Relaxed surfaces of RhBi2 (P21/c)

Miller indices refer to the conventional cell with roughly a = 7.0 Å, b = 6.8 Å, c = 7.0 Å, beta = 117.7°. A slab's termination, or an adsorbate's site, needn't be the most stable one. Unless it was free, the lattice is the bulk crystal's, which may come from another functional.

A (100) slab (16 Bi and 8 Rh atoms), relaxed in RPBE:
24
Lattice="6.9696 0 0 0 7.1172 0 0 0 25.2236" pbc="T T F"
Bi 4.537 1.559 7.326
Bi 5.918 5.117 7.326
Rh 6.888 2.689 8.201
Rh 3.566 6.248 8.201
Bi 0.989 0.175 8.418
Bi 2.496 3.733 8.418
Bi 4.493 0.135 10.478
Bi 5.962 3.694 10.478
Rh 0.041 1.165 10.871
Rh 3.443 4.723 10.871
Bi 2.498 2.218 11.71
Bi 0.987 5.776 11.71
Bi 5.983 1.341 13.514
Bi 4.472 4.899 13.514
Rh 3.526 2.394 14.352
Rh 6.928 5.953 14.352
Bi 1.008 3.423 14.745
Bi 2.477 6.982 14.745
Bi 4.474 3.384 16.806
Bi 5.981 6.943 16.806
Rh 3.403 0.87 17.023
Rh 0.082 4.428 17.023
Bi 1.052 2 17.898
Bi 2.433 5.558 17.898

A (100) slab with OH added as an adsorbate (16 Bi, 1 H, 1 O and 8 Rh atoms), relaxed in RPBE with the first 12 atoms held:
26
Lattice="6.9696 0 0 0 7.1172 0 0 0 25.2236" pbc="T T F"
Bi 4.537 1.559 6.076
Bi 5.918 5.117 6.076
Rh 6.888 2.689 6.951
Rh 3.566 6.248 6.951
Bi 0.989 0.175 7.168
Bi 2.496 3.733 7.168
Bi 4.493 0.135 9.228
Bi 5.962 3.694 9.228
Rh 0.041 1.165 9.621
Rh 3.443 4.723 9.621
Bi 2.498 2.218 10.46
Bi 0.987 5.776 10.46
Bi 6.003 1.329 12.275
Bi 4.478 4.916 12.284
Rh 3.54 2.414 13.095
Rh 6.948 5.949 13.129
Bi 2.483 7.046 13.435
Bi 1.006 3.421 13.484
Bi 4.573 3.237 15.554
Bi 6.003 6.834 15.632
Rh 3.435 0.779 15.774
Rh 0.098 4.291 15.824
Bi 2.461 5.448 16.583
Bi 1.108 1.884 16.688
O 2.582 5.378 18.725
H 3.201 6.066 19.027

A (100) slab with OH added as an adsorbate (16 Bi, 1 H, 1 O and 8 Rh atoms), relaxed in RPBE with the first 12 atoms held:
26
Lattice="6.9696 0 0 0 7.1172 0 0 0 25.2236" pbc="T T F"
Bi 4.537 1.559 6.076
Bi 5.918 5.117 6.076
Rh 6.888 2.689 6.951
Rh 3.566 6.248 6.951
Bi 0.989 0.175 7.168
Bi 2.496 3.733 7.168
Bi 4.493 0.135 9.228
Bi 5.962 3.694 9.228
Rh 0.041 1.165 9.621
Rh 3.443 4.723 9.621
Bi 2.498 2.218 10.46
Bi 0.987 5.776 10.46
Bi 6 1.341 12.278
Bi 4.47 4.906 12.272
Rh 3.531 2.391 13.084
Rh 6.947 5.961 13.123
Bi 1.033 3.424 13.512
Bi 2.468 7.007 13.476
Bi 4.49 3.356 15.536
Bi 5.742 6.662 15.531
Rh 3.372 0.832 15.793
Rh 0.111 4.342 15.797
Bi 2.43 5.559 16.741
Bi 1.435 2.283 16.987
O 6.779 0.676 17.393
H 6.009 1.15 17.762

A (100) slab with O2H added as an adsorbate (16 Bi, 1 H, 2 O and 8 Rh atoms), relaxed in RPBE with the first 12 atoms held:
27
Lattice="6.9696 0 0 0 7.1172 0 0 0 25.2236" pbc="T T F"
Bi 4.537 1.559 6.076
Bi 5.918 5.117 6.076
Rh 6.888 2.689 6.951
Rh 3.566 6.248 6.951
Bi 0.989 0.175 7.168
Bi 2.496 3.733 7.168
Bi 4.493 0.135 9.228
Bi 5.962 3.694 9.228
Rh 0.041 1.165 9.621
Rh 3.443 4.723 9.621
Bi 2.498 2.218 10.46
Bi 0.987 5.776 10.46
Bi 6.003 1.319 12.277
Bi 4.482 4.904 12.281
Rh 3.542 2.403 13.096
Rh 6.95 5.938 13.129
Bi 2.485 7.031 13.434
Bi 1.01 3.41 13.485
Bi 4.574 3.237 15.552
Bi 6.007 6.833 15.634
Rh 3.436 0.774 15.768
Rh 0.102 4.293 15.82
Bi 2.47 5.448 16.567
Bi 1.116 1.886 16.691
O 2.7 5.603 18.763
O 2.229 4.374 19.409
H 3.073 4.025 19.754

A (100) slab with O2H added as an adsorbate (16 Bi, 1 H, 2 O and 8 Rh atoms), relaxed in RPBE with the first 12 atoms held:
27
Lattice="6.9696 0 0 0 7.1172 0 0 0 25.2236" pbc="T T F"
Bi 4.537 1.559 6.076
Bi 5.918 5.117 6.076
Rh 6.888 2.689 6.951
Rh 3.566 6.248 6.951
Bi 0.989 0.175 7.168
Bi 2.496 3.733 7.168
Bi 4.493 0.135 9.228
Bi 5.962 3.694 9.228
Rh 0.041 1.165 9.621
Rh 3.443 4.723 9.621
Bi 2.498 2.218 10.46
Bi 0.987 5.776 10.46
Bi 4.501 4.887 12.25
Bi 6.007 1.344 12.274
Rh 3.516 2.384 13.097
Rh 6.953 5.936 13.111
Bi 2.509 6.953 13.483
Bi 1.008 3.411 13.619
Bi 4.455 3.435 15.483
Bi 6.078 7.026 15.517
Rh 3.479 0.898 15.722
Rh 0.066 4.522 15.921
Bi 1.174 1.975 16.722
Bi 2.507 5.627 16.664
O 6.468 4.177 17.881
O 0.189 4.976 18.912
H 6.503 5.685 19.063
